Relaxed structures: amorphous Ge30S48Se22

A learned potential made each cell by melting and quenching, and DFT then relaxed it at 0 K.

A cell of the glass, with its volume free (Ge30S48Se22), relaxed in r2SCAN+rVV10:
100
Lattice="14.2255 0 0 0 14.2255 0 0 0 14.2255" pbc="T T T"
Se 13.541 3.579 0.212
Ge 4.902 7.949 0.416
S 12.208 10.682 0.636
Ge 13.628 8.966 0.785
S 9.612 3.936 0.879
Se 9.804 7.823 0.947
S 2.846 3.412 1.27
S 6.247 6.405 1.325
Ge 13.358 5.644 1.378
Ge 7.537 8.232 1.412
Se 1.092 0.284 1.565
Ge 0.831 2.599 1.762
S 8.775 12.189 1.868
Ge 9.834 5.744 2.084
Se 4.814 12.008 2.057
Ge 6.801 13.298 2.084
Se 6.344 3.067 2.226
Se 3.555 8.661 2.246
S 0.996 6.452 2.298
Ge 11.078 2.802 2.382
Ge 12.475 11.387 2.795
Se 14.101 8.236 3.005
S 11.869 5.381 3.067
S 11.967 13.557 3.103
Ge 5.264 10.027 3.247
S 7.369 9.331 3.359
S 0.425 11.526 3.376
Ge 14.185 13.704 3.485
S 0.205 3.231 3.778
S 8.492 5.852 3.844
Ge 7.915 3.669 3.923
S 3.427 4.942 3.885
S 6.873 0.302 3.962
Ge 4.906 3.26 4.105
Se 11.259 9.833 4.055
S 9.715 2.455 4.221
S 3.665 1.409 4.431
Ge 1.675 2.135 5.095
S 6.743 12.889 5.15
S 5.723 6.921 5.438
S 4.645 10.4 5.372
S 0.57 0.206 5.52
Se 9.138 12.21 5.633
S 6.497 3.47 5.659
Ge 3.747 5.997 5.81
S 1.989 7.412 5.894
Se 11.477 10.987 6.061
Ge 5.642 8.819 6.579
Se 1.519 3.548 7.028
S 10.367 5.357 6.988
S 1.995 10.819 6.967
S 7.765 8.964 7.171
Se 3.688 4.297 7.503
Ge 8.247 11.144 7.514
Ge 2.387 8.717 7.658
Se 11.822 8.265 7.948
Se 6.411 12.477 8.275
S 6.702 5.757 8.424
Ge 8.797 4.991 8.524
S 4.438 8.556 8.478
S 8.594 2.765 8.563
Ge 11.474 6.074 8.819
Ge 1.187 11.769 8.772
S 13.25 11.477 8.902
Se 1.704 14.052 9.126
S 9.722 10.905 9.202
Se 12.477 2.799 9.333
S 13.269 4.853 9.423
Ge 13.357 9.285 9.361
S 1.123 8.218 9.457
S 5.818 1.102 9.947
S 9.603 14.184 10.088
Se 2.449 2.699 10.307
Ge 7.215 2.829 10.277
S 9.84 5.818 10.324
S 6.534 11.866 10.416
Se 6.181 4.988 10.453
Ge 8.717 12.21 10.704
S 2.17 11 10.818
Ge 4.26 1.638 11.404
S 12.103 2.187 11.42
Ge 1.868 13.271 11.368
S 12.863 9.391 11.556
Ge 10.031 1.335 11.787
S 8.326 2.719 12.213
S 1.237 2.873 12.15
Ge 0.323 10.683 12.256
S 14.19 12.885 12.493
S 4.072 7.35 12.644
S 3.521 14.07 12.59
S 9.22 11.436 12.719
Se 5.017 3.284 12.945
Se 2.181 6.287 12.895
Ge 2.774 4.017 13.35
Se 10.722 0.434 13.887
S 12.812 7.107 13.998
S 6.494 9.413 14.037
S 1.295 9.68 13.977
Ge 8.874 13.171 14.102
Se 6.846 0.15 14.157

A cell of the glass, with its volume free (Ge30S48Se22), relaxed in r2SCAN+rVV10:
100
Lattice="14.3174 0 0 0 14.3174 0 0 0 14.3174" pbc="T T T"
S 2.152 8.239 0.064
Ge 9.354 12.289 0.186
Se 7.609 4.037 0.317
Ge 2.226 10.46 0.296
Ge 6.832 0.27 0.712
S 1.615 0.342 1.005
S 13.278 3.193 1.162
Se 11.078 3.205 1.26
Ge 0.686 12.675 1.42
Se 7.816 9.617 1.566
Se 5.714 12.779 1.716
Se 4.019 3.82 1.988
Se 12.346 6.836 1.989
S 12.966 12.89 2.24
S 7.196 1.77 2.39
S 2.089 11.216 2.403
S 9.492 12.684 2.372
Ge 7.548 11.685 2.748
Ge 11.093 4.98 2.845
Ge 1.93 1.277 3.01
S 2.061 3.516 2.967
Se 8.737 5.248 3.188
Ge 5.201 2.278 3.343
S 3.866 0.551 3.853
Ge 13.284 13.654 4.301
S 7.635 8.535 4.35
S 0.279 1.119 4.519
S 12.456 4.295 4.532
S 4.195 6.564 4.863
S 10.666 10.368 4.944
S 7.208 11.85 4.955
S 11.229 14.198 4.976
Ge 8.632 6.668 5.078
Se 6.08 2.98 5.442
Ge 8.539 10.166 5.563
S 13.637 12.016 5.798
S 10.643 7.021 5.921
Ge 11.406 12.204 5.993
S 9.483 3.386 6.081
Ge 5.369 5.118 6.117
S 0.158 6.873 6.15
Ge 11.153 4.833 6.25
S 0.858 3.592 6.815
Ge 3.516 7.189 6.919
Se 7.345 6.113 6.987
S 1.485 8.129 7.064
S 2.186 0.348 7.343
S 4.702 8.937 7.714
S 8.244 9.632 7.707
Ge 14.143 5.328 7.796
S 5.104 12.635 7.759
S 10.419 12.572 7.935
S 4.036 5.275 7.951
Se 8.656 3.375 8.132
Ge 1.006 1.974 8.347
S 12.037 4.792 8.289
S 8.993 1.156 8.368
Se 12.052 9.251 8.392
Ge 10.054 10.489 8.673
Ge 3.905 14.3 8.705
S 13.245 1.28 8.802
Se 5.266 1.914 8.947
S 0.083 12.132 9.504
Ge 7.265 0.962 9.782
S 0.752 5.949 9.77
Ge 5.165 8.445 9.826
Ge 5.472 12.215 9.921
S 6.844 6.993 10.143
Se 2.187 2.829 10.178
Ge 13.075 10.46 10.163
Ge 13.442 13.982 10.338
S 7.358 13.224 10.6
S 6.151 10.241 10.701
S 13.69 7.062 10.822
S 9.468 10.49 10.83
Se 3.515 13.217 10.794
S 3.351 7.812 10.967
Se 11.205 13.834 11.063
S 0.112 8.943 11.175
Se 8.169 2.523 11.31
Ge 11.31 11.518 11.56
Ge 0.608 2.421 11.886
S 13.018 3.589 11.87
S 0.387 0.227 12.108
Se 4.808 4.397 12.076
Ge 6.363 6.183 12.171
Ge 6.437 2.878 12.893
Se 8.479 5.553 13.023
Ge 3.906 8.565 13
Se 4.155 10.885 13.338
S 5.302 1.097 13.612
Se 1.521 5.179 13.632
S 1.87 2.993 13.654
S 5.785 7.666 13.729
S 8.701 0.001 13.781
Ge 13.508 4.679 13.79
S 0.506 11.616 13.784
Se 11.465 11.379 13.912
Se 12.032 6.532 14.018
S 7.793 10.766 13.971

A cell of the glass, with its volume free (Ge30S48Se22), relaxed in r2SCAN+rVV10:
100
Lattice="14.3413 0 0 0 14.3413 0 0 0 14.3413" pbc="T T T"
S 6.91 0.055 0.077
Se 1.544 12.059 0.256
Se 11.272 10.11 0.501
Ge 10.536 7.914 0.844
Ge 4.901 0.595 0.855
Ge 2.612 3.07 0.912
S 12.055 6.247 1.145
Ge 3.68 11.775 1.243
S 10.076 13.55 1.192
S 1.179 1.411 1.339
S 6.22 7.621 1.428
Ge 5.86 9.834 1.509
S 1.561 4.91 1.645
Ge 9.585 2.871 1.685
Se 4.726 2.703 1.934
S 13.335 13.457 1.933
Ge 8.084 14.12 1.962
S 11.709 2.401 2.244
Se 7.962 10.574 2.343
S 8.875 4.854 2.352
S 4.107 13.617 2.434
Ge 11.512 0.219 2.58
S 3.998 10.129 2.739
Ge 10.748 5.913 2.927
S 8.176 1.724 3.018
S 9.78 7.943 2.962
Se 7.404 12.487 3.546
Se 11.887 10.442 3.776
Ge 13.078 12.488 3.904
S 0.871 12.238 4.484
S 0.42 6.559 4.693
S 11.274 4.902 4.816
Se 2.311 5.419 4.84
S 11.658 14.033 4.759
Se 5.775 3.837 5.112
S 7.386 6.745 5.297
Se 2.734 1.534 5.509
Ge 13.333 5.171 5.726
S 13.916 3.033 5.878
Se 7.529 10.081 6.03
Se 5.867 14.056 5.971
Ge 11.795 10.039 6.098
Ge 4.96 1.909 6.217
S 10.72 8.053 6.221
S 6.32 8.261 6.212
Ge 0.546 11.594 6.572
Ge 7.105 5 6.727
Ge 1.566 2.998 6.937
S 13.837 9.669 6.897
S 2.484 5.047 7.018
S 10.616 11.528 7.292
S 8.881 3.869 7.529
S 2.471 11.368 7.66
S 13.979 13.32 7.672
Se 12.693 6.072 7.862
Ge 8.993 10.096 7.909
S 9.988 8.103 8.14
Ge 6.432 0.109 8.239
S 5.525 2.172 8.371
S 8.632 14.01 8.418
S 6.29 5.66 8.693
Ge 1.44 12.908 8.935
S 1.464 2.17 9.062
Se 2.853 0.469 9.162
Se 13.865 4.716 9.357
Ge 7.919 4.322 9.502
S 0.23 8.295 9.725
S 8.186 10.467 9.93
Ge 8.053 12.695 10.14
Se 5.736 13.238 10.166
S 12.181 0.207 10.382
Se 3.181 5.945 10.505
Ge 0.816 6.32 10.602
Se 7.254 2.511 10.881
S 11.646 10.587 10.86
S 9.195 5.352 11.026
Se 0.832 12.073 11.051
Ge 1.136 9.734 11.178
S 3.355 9.699 11.27
Ge 11.313 12.748 11.482
Ge 3.909 7.667 11.987
S 6.144 7.959 11.953
S 9.154 13.171 12.022
S 0.81 0.868 12.072
Se 12.996 1.335 12.078
Ge 8.276 3.907 12.499
Se 14.199 5.755 12.704
Ge 12.551 10.479 12.899
S 2.961 3.714 13.139
S 0.093 9.345 13.158
S 3.807 0.407 13.256
S 12.533 12.694 13.332
S 9.185 7.623 13.401
Se 9.86 2.606 13.683
Ge 7.055 7.04 13.797
Se 6.573 4.737 13.905
Ge 1.898 5.535 13.859
Ge 1.716 0.041 14.006
S 3.087 7.413 14.037
S 5.199 11.055 14.096

A cell of the glass, with its volume free (Ge30S48Se22), relaxed in r2SCAN+rVV10:
100
Lattice="14.2016 0 0 0 14.2016 0 0 0 14.2016" pbc="T T T"
S 4.472 3.865 0.076
Se 5.03 12.291 0.135
S 4.639 1.905 0.573
S 7.65 0.331 0.999
S 7.438 6.007 1.005
S 8.642 10.94 0.974
Se 9.805 2.929 1.445
S 1.407 3.286 1.396
Ge 3.892 8.073 1.352
S 5.863 9.1 1.44
Ge 7.041 12.457 1.408
Se 2.098 9.64 1.525
Ge 0.011 1.58 1.739
Ge 5.541 5.03 1.73
Ge 2.895 1.744 1.998
S 1.524 14.169 2.086
S 11.77 10.133 2.274
Ge 8.367 4.537 2.425
Se 11.044 13.709 2.366
Ge 9.129 0.929 2.569
Ge 10.082 11.573 2.562
S 3.974 6.324 2.743
S 6.46 3.594 3.16
S 12.735 2.238 3.293
Ge 5.974 9.808 3.557
Se 6.519 12.131 3.687
S 3.96 1.922 3.947
Se 9.472 5.565 4.264
S 7.415 8.272 4.361
S 8.155 0.815 4.548
Ge 11.703 10.019 4.505
S 3.974 9.646 4.552
Se 9.687 11.17 4.884
S 10.206 3.633 5.028
S 1.371 3.992 5.247
S 11.844 7.908 5.229
Ge 13.333 1.705 5.384
Ge 2.407 2.033 5.521
S 1.359 7.586 5.453
S 13.557 10.82 5.467
S 0.913 0.386 5.624
Ge 8.146 2.843 5.758
S 4.035 12.943 5.89
S 11.644 0.372 6.022
Ge 13.721 8.689 6.122
S 5.108 6.826 6.478
Ge 6.827 8.261 6.508
Ge 4.301 10.768 6.466
Se 13.851 3.692 6.604
S 3.718 2.13 7.315
Se 6.509 10.475 7.285
Ge 1.883 7.873 7.611
Ge 4.098 14.182 7.751
Se 8.592 7.401 7.856
S 9.108 1.994 8.031
Se 2.627 10.118 7.995
Ge 11.141 0.796 8.134
Se 13.907 8.346 8.433
Se 6.386 14.04 8.388
S 9.434 3.95 8.561
Ge 4.874 6.212 8.604
Se 2.547 5.949 8.831
S 10.226 13.076 8.874
S 2.355 13.544 9.001
S 5.69 4.169 9.073
S 12.64 1.977 9.253
S 11.043 9.795 9.49
S 13.782 12.172 9.861
Ge 7.699 4.198 10.042
Ge 7.551 7.721 9.973
S 5.339 7.85 10.019
Ge 11.597 11.87 10.17
S 13.4 5.833 10.435
Ge 6.515 0.514 10.666
S 4.564 11.496 10.688
Se 11.389 6.666 10.833
S 8.294 9.555 11.039
Ge 3.352 13.34 10.97
Se 11.443 2.156 11.14
S 11.68 8.788 11.245
S 8.161 5.985 11.289
Se 1.074 2.807 11.431
S 4.509 0.969 11.485
Se 7.793 2.346 11.519
S 1.563 9.732 11.612
S 7.688 13.131 11.747
Ge 0.35 11.606 11.885
Ge 6.058 11.706 12.303
S 1.836 4.647 12.405
Se 11.069 12.457 12.402
Ge 14.053 5.658 12.564
S 6.956 9.659 12.599
Ge 13.246 2.485 12.687
Se 1.763 13.324 12.706
S 3.552 7.444 13.417
Se 12.803 11.263 13.447
Ge 1.683 8.683 13.583
S 12.716 4.339 13.772
Se 13.892 7.494 14.014
S 12.962 0.884 14.198

A cell of the glass, with its volume free (Ge30S48Se22), relaxed in r2SCAN+rVV10:
100
Lattice="14.414 0 0 0 14.414 0 0 0 14.414" pbc="T T T"
S 10.495 10.616 0.11
S 8.173 13.344 0.203
S 8.491 7.712 0.583
Ge 2.907 3.304 0.731
Ge 12.423 9.794 0.911
S 4.296 14.089 0.884
Ge 11.226 12.446 1.163
Se 1.273 1.694 1.365
S 9.308 1.854 1.354
S 2.261 9.437 1.447
Ge 5.483 5.445 1.739
S 13.228 11.679 1.792
Se 5.171 12.276 1.788
S 10.644 5.086 2.094
S 14.093 5.742 2.199
Ge 8.608 14.318 2.197
Ge 8.755 6.267 2.28
Ge 2.788 0.21 2.444
S 4.082 3.891 2.541
S 7.39 4.529 2.474
Ge 3.177 11.195 2.503
Ge 12.12 6.492 2.903
Se 5.16 7.476 2.906
S 1.652 12.763 2.92
Se 11.912 8.787 3
S 10.256 13.071 3.088
Se 14.366 4.126 3.692
Se 7.007 0.411 3.824
S 7.439 10.996 3.943
S 8.68 7.584 4.073
S 3.589 9.977 4.348
Se 3.516 1.047 4.57
Ge 6.565 7.104 4.793
S 1.12 7.499 4.905
S 2.724 6.226 5.116
Ge 5.628 10.399 5.16
Ge 7.298 12.87 5.175
S 1.485 1.617 5.278
S 11.954 6.092 5.3
Se 13.497 13.54 5.316
Ge 14.258 5.747 5.446
S 14.169 11.452 5.479
Se 6.664 4.986 5.922
Se 10.624 9.803 5.931
S 6.122 8.605 6.386
S 0.576 0.29 6.513
Se 5.404 12.344 6.468
S 9.12 13.103 6.468
Ge 11.534 7.852 6.855
Ge 12.652 10.618 6.905
S 6.97 1.666 7.011
Ge 2.45 5.883 7.336
S 0.25 5.149 7.504
S 3.469 3.882 7.588
S 13.453 8.651 7.645
Ge 8.351 0.168 7.957
S 3.781 0.469 8.013
Se 6.764 5.644 8.171
Se 10.209 6.616 8.389
Se 12.183 12.302 8.491
Se 3.051 7.671 8.563
S 10.226 1.13 8.68
Ge 5.726 1.182 8.812
S 8.799 10.132 8.947
Ge 4.852 4.564 9.177
S 6.99 13.925 9.605
Ge 10.604 11.147 9.811
S 1.305 12.915 9.813
Ge 2.6 0.319 9.896
Ge 9.693 8.364 9.973
Se 1.609 2.467 10.08
S 5.616 2.783 10.345
Se 12.092 3.98 10.464
Ge 10.519 0.252 10.705
Se 3.678 5.936 10.74
S 11.464 9.372 10.878
S 12.712 0.28 11.048
S 9.717 12.65 11.189
S 8.136 7.703 11.44
Se 3.858 10.454 11.632
Ge 2.476 12.371 11.659
S 3.808 14.172 11.69
Ge 13.097 2.335 11.834
Se 2.106 8.947 11.985
S 9.257 1.488 12.074
S 0.88 2.285 12.155
Ge 11.143 4.514 12.575
Ge 3.951 4.75 12.865
S 11.428 6.71 12.932
S 8.93 4.478 12.97
Ge 9.199 6.682 13.141
S 4.264 2.602 13.524
Se 1.015 12.306 13.54
S 12.257 3.026 13.817
Se 5.613 6.125 13.91
S 13.773 8.757 13.925
Ge 1.251 9.996 13.945
Ge 9.669 0.52 14.022
S 2.071 5.099 14.144
S 11.723 14.08 14.176

A cell of the glass, with its volume free (Ge30S48Se22), relaxed in r2SCAN+rVV10:
100
Lattice="14.1109 0 0 0 14.1109 0 0 0 14.1109" pbc="T T T"
S 4.032 5.753 0.113
Se 12.197 13.517 0.25
Se 10.976 11.533 0.415
Se 6.901 12.833 0.383
S 7.588 4.81 0.738
Ge 2.153 3.016 0.916
Se 8.534 8.479 0.92
Ge 1.831 8.71 1.013
S 12.036 7.688 1.176
S 0.47 10.526 1.208
Ge 9.335 3.505 1.267
S 4.138 11.145 1.342
S 4.058 9.112 1.459
S 8.43 1.484 1.614
Se 1.06 1.262 2.14
S 1.289 7.269 2.622
Ge 10.851 6.616 2.74
Se 2.793 4.364 2.801
S 8.752 7.462 2.851
Ge 13.367 8.111 2.93
Se 10.729 4.273 3.012
S 8.494 11.635 3.05
Se 13.763 10.43 3.254
S 5.981 3.411 3.384
Ge 7.361 1.681 3.555
S 5.918 14.1 3.63
Ge 1.633 2.691 3.941
Se 6.767 10.616 3.978
S 12.237 6.988 4.487
S 11.437 13.071 4.477
S 9.091 1.797 4.954
S 13.867 3.381 4.999
Ge 9.6 11.903 4.967
Ge 6.368 12.616 5.229
Ge 4.835 3.191 5.293
S 3.069 1.826 5.436
Se 10.226 9.681 5.389
S 8.068 5.092 5.976
S 4.368 5.268 6.01
Se 0.635 13.989 6.146
S 4.393 12.581 6.271
Se 3.046 9.344 6.4
Ge 12.475 13.371 6.437
Ge 8.042 2.948 6.533
S 8.202 12.82 6.498
Ge 13.878 2.03 6.77
S 6.023 2.059 6.804
S 0.868 6.368 6.822
Ge 6.253 5.749 7.121
Se 6.786 8.045 7.149
S 11.821 4.717 7.223
Se 11.719 1.264 7.407
Ge 11.076 10.046 7.513
S 12.666 11.596 7.826
S 11.826 8.001 7.878
Ge 1.954 7.943 7.983
Ge 4.763 8.924 7.992
Ge 13.816 5.087 8.261
S 8.948 2.581 8.512
S 0.739 3.105 8.518
Ge 4.58 12.475 8.495
S 9.257 10.302 8.813
Ge 10.386 4.258 8.88
S 5.9 4.735 9.096
S 2.438 12.776 9.129
S 3.735 7.373 9.219
S 5.556 10.615 9.244
S 5.678 0.111 9.349
Se 0.806 9.497 9.349
S 9.333 6.164 9.352
Ge 13.042 8.171 9.713
S 13.604 6.07 10.27
Ge 7.553 5.347 10.435
S 11.533 3.392 10.581
Se 13.821 0.733 10.709
Se 10.954 12.823 10.739
Ge 10.162 10.401 10.802
S 2.759 4.866 11.202
Ge 2.81 13.572 11.19
Se 5.202 13.737 11.456
S 8.018 3.514 11.621
Se 11.946 9.127 11.634
S 1.658 1.337 11.677
Se 6.8 7.07 11.889
S 9.384 13.79 11.936
S 0.276 11.318 11.97
S 8.386 10.337 12.131
Ge 10.113 4.006 12.167
Ge 13.041 13.127 12.156
Ge 4.678 4.237 12.478
S 10.381 6.122 12.844
S 2.016 12.104 12.752
Se 1.253 7.953 12.944
Ge 2.121 5.716 13.115
Ge 8.905 12.114 13.397
Ge 8.332 6.531 13.625
Se 3.886 2.13 13.744
S 5.116 11.679 13.735
S 10.726 2.701 13.813
S 0.609 4.287 14.007
